Relaxed structures: ZnGaSnSb3

In ZnGaSnSb3, a fraction x of the Sb atoms was replaced by Bi. Every composition used one cell of 12 atoms with 6 of these sites, and the atoms and the lattice relaxed.

ZnGaSnSb3 (Imm2), relaxed in r2SCAN+SOC (our DFT code):
{"group": "Imm2", "cell": {"a": 4.43, "b": 4.45, "c": 18.717}, "sites": [["Ga", "2a", 0, 0, 0.3467], ["Sb", "2b", 0, 0.5, 0.2646], ["Sb", "2b", 0, 0.5, 0.5769], ["Sb", "2b", 0, 0.5, 0.925], ["Sn", "2a", 0, 0, 0.6697], ["Zn", "2a", 0, 0, 0.9998]]}

ZnGaSnSb3 (Imm2), relaxed in AM05 (SIESTA):
{"group": "Imm2", "cell": {"a": 4.461, "b": 4.484, "c": 18.752}, "sites": [["Ga", "2a", 0, 0, 0.6536], ["Sb", "2b", 0, 0.5, 0.0752], ["Sb", "2b", 0, 0.5, 0.4229], ["Sb", "2b", 0, 0.5, 0.7353], ["Sn", "2a", 0, 0, 0.3302], ["Zn", "2a", 0, 0, 0.9999]]}

Zn2Ga2Sn2BiSb5 (C2), relaxed in PBEsol (our DFT code):
{"group": "C2", "cell": {"a": 6.29, "b": 18.675, "c": 6.291, "beta": 90.42}, "sites": [["Bi", "2b", 0, 0.5179, 0.5], ["Ga", "4c", 0.2406, 0.0983, 0.7592], ["Sb", "2a", 0, 0.0123, 0], ["Sb", "2a", 0, 0.3245, 0], ["Sb", "2a", 0, 0.6766, 0], ["Sb", "2b", 0, 0.1763, 0.5], ["Sb", "2b", 0, 0.8258, 0.5], ["Sn", "4c", 0.2488, 0.4178, 0.7504], ["Zn", "4c", 0.2487, 0.75, 0.7479]]}

Zn2Ga2Sn2BiSb5 (C2), relaxed in HSE06 (our DFT code):
{"group": "C2", "cell": {"a": 6.324, "b": 18.819, "c": 6.324, "beta": 90.36}, "sites": [["Bi", "2b", 0, 0.5167, 0.5], ["Ga", "4c", 0.2413, 0.0977, 0.7587], ["Sb", "2a", 0, 0.0117, 0], ["Sb", "2a", 0, 0.3268, 0], ["Sb", "2a", 0, 0.6752, 0], ["Sb", "2b", 0, 0.1749, 0.5], ["Sb", "2b", 0, 0.828, 0.5], ["Sn", "4c", 0.2493, 0.4185, 0.7506], ["Zn", "4c", 0.2488, 0.75, 0.7478]]}

ZnGaSnBi2Sb (Imm2), relaxed in r2SCAN (our DFT code):
{"group": "Imm2", "cell": {"a": 4.507, "b": 4.565, "c": 19.132}, "sites": [["Bi", "2a", 0, 0, 0.4245], ["Bi", "2a", 0, 0, 0.7333], ["Ga", "2b", 0, 0.5, 0.6505], ["Sb", "2a", 0, 0, 0.074], ["Sn", "2b", 0, 0.5, 0.3305], ["Zn", "2b", 0, 0.5, 0.0044]]}

ZnGaSnBi2Sb (started in Imm2), relaxed in PBEsol (our DFT code):
{"group": "C2", "cell": {"a": 6.385, "b": 19.017, "c": 4.489, "beta": 134.66}, "sites": [["Bi", "2b", 0, 0.2331, 0.5], ["Bi", "2b", 0, 0.9253, 0.5], ["Ga", "2a", 0, 0.6503, 0], ["Sb", "2b", 0, 0.5735, 0.5], ["Sn", "2a", 0, 0.3306, 0], ["Zn", "2a", 0, 0.0044, 0]]}

ZnGaSnBi2Sb (Imm2), relaxed in r2SCAN+SOC (our DFT code):
{"group": "Imm2", "cell": {"a": 4.512, "b": 4.569, "c": 19.223}, "sites": [["Bi", "2b", 0, 0.5, 0.2669], ["Bi", "2b", 0, 0.5, 0.5755], ["Ga", "2a", 0, 0, 0.3498], ["Sb", "2b", 0, 0.5, 0.9258], ["Sn", "2a", 0, 0, 0.6697], ["Zn", "2a", 0, 0, 0.995]]}

ZnGaSnBi2Sb (Imm2), relaxed in HSE06 (our DFT code):
{"group": "Imm2", "cell": {"a": 4.517, "b": 4.566, "c": 19.127}, "sites": [["Bi", "2b", 0, 0.5, 0.266], ["Bi", "2b", 0, 0.5, 0.5767], ["Ga", "2a", 0, 0, 0.349], ["Sb", "2b", 0, 0.5, 0.9251], ["Sn", "2a", 0, 0, 0.6698], ["Zn", "2a", 0, 0, 0.9961]]}

ZnGaSnBi2Sb (Imm2), relaxed in AM05 (SIESTA):
{"group": "Imm2", "cell": {"a": 4.54, "b": 4.597, "c": 19.192}, "sites": [["Bi", "2b", 0, 0.5, 0.2666], ["Bi", "2b", 0, 0.5, 0.576], ["Ga", "2a", 0, 0, 0.3491], ["Sb", "2b", 0, 0.5, 0.9256], ["Sn", "2a", 0, 0, 0.6697], ["Zn", "2a", 0, 0, 0.9958]]}

Zn2Ga2Sn2Bi5Sb (C2), relaxed in PBEsol (our DFT code):
{"group": "C2", "cell": {"a": 6.433, "b": 19.043, "c": 6.436, "beta": 90.53}, "sites": [["Bi", "2a", 0, 0.0146, 0], ["Bi", "2a", 0, 0.3252, 0], ["Bi", "2b", 0, 0.1796, 0.5], ["Bi", "2b", 0, 0.5173, 0.5], ["Bi", "2b", 0, 0.8246, 0.5], ["Ga", "4c", 0.2492, 0.0982, 0.7526], ["Sb", "2a", 0, 0.6736, 0], ["Sn", "4c", 0.248, 0.4193, 0.7465], ["Zn", "4c", 0.2399, 0.7479, 0.7605]]}

Zn2Ga2Sn2Bi5Sb (C2), relaxed in HSE06 (our DFT code):
{"group": "C2", "cell": {"a": 6.468, "b": 19.173, "c": 6.469, "beta": 90.59}, "sites": [["Bi", "2a", 0, 0.0143, 0], ["Bi", "2a", 0, 0.3273, 0], ["Bi", "2b", 0, 0.1779, 0.5], ["Bi", "2b", 0, 0.516, 0.5], ["Bi", "2b", 0, 0.8266, 0.5], ["Ga", "4c", 0.2498, 0.5976, 0.2479], ["Sb", "2a", 0, 0.6727, 0], ["Sn", "4c", 0.2488, 0.4197, 0.7472], ["Zn", "4c", 0.2409, 0.748, 0.7596]]}

ZnGaSnBi3 (C2), relaxed in r2SCAN (our DFT code):
{"group": "C2", "cell": {"a": 6.502, "b": 19.268, "c": 4.586, "beta": 134.85}, "sites": [["Bi", "2b", 0, 0.2353, 0.5], ["Bi", "2b", 0, 0.5741, 0.5], ["Bi", "2b", 0, 0.924, 0.5], ["Ga", "2a", 0, 0.6536, 0], ["Sn", "2a", 0, 0.3305, 0], ["Zn", "2a", 0, 0.9998, 0]]}

ZnGaSnBi3 (C2), relaxed in PBEsol (our DFT code):
{"group": "C2", "cell": {"a": 6.477, "b": 19.114, "c": 4.567, "beta": 134.83}, "sites": [["Bi", "2b", 0, 0.235, 0.5], ["Bi", "2b", 0, 0.5736, 0.5], ["Bi", "2b", 0, 0.9246, 0.5], ["Ga", "2a", 0, 0.6535, 0], ["Sn", "2a", 0, 0.3307, 0], ["Zn", "2a", 0, 0.9997, 0]]}

ZnGaSnBi3 (started in C2), relaxed in r2SCAN+SOC (our DFT code):
{"group": "Imm2", "cell": {"a": 4.6, "b": 4.624, "c": 19.362}, "sites": [["Bi", "2b", 0, 0.5, 0.2648], ["Bi", "2b", 0, 0.5, 0.5763], ["Bi", "2b", 0, 0.5, 0.9257], ["Ga", "2a", 0, 0, 0.3464], ["Sn", "2a", 0, 0, 0.6696], ["Zn", "2a", 0, 0, 0]]}

ZnGaSnBi3 (started in C2), relaxed in HSE06 (our DFT code):
{"group": "Imm2", "cell": {"a": 4.586, "b": 4.619, "c": 19.262}, "sites": [["Bi", "2b", 0, 0.5, 0.2642], ["Bi", "2b", 0, 0.5, 0.5774], ["Bi", "2b", 0, 0.5, 0.9252], ["Ga", "2a", 0, 0, 0.346], ["Sn", "2a", 0, 0, 0.6698], ["Zn", "2a", 0, 0, 0.0002]]}

ZnGaSnBi3 (C2), relaxed in AM05 (SIESTA):
{"group": "C2", "cell": {"a": 6.552, "b": 19.324, "c": 4.623, "beta": 134.88}, "sites": [["Bi", "2b", 0, 0.2355, 0.5], ["Bi", "2b", 0, 0.5747, 0.5], ["Bi", "2b", 0, 0.9233, 0.5], ["Ga", "2a", 0, 0.6541, 0], ["Sn", "2a", 0, 0.3303, 0], ["Zn", "2a", 0, 0.9993, 0]]}
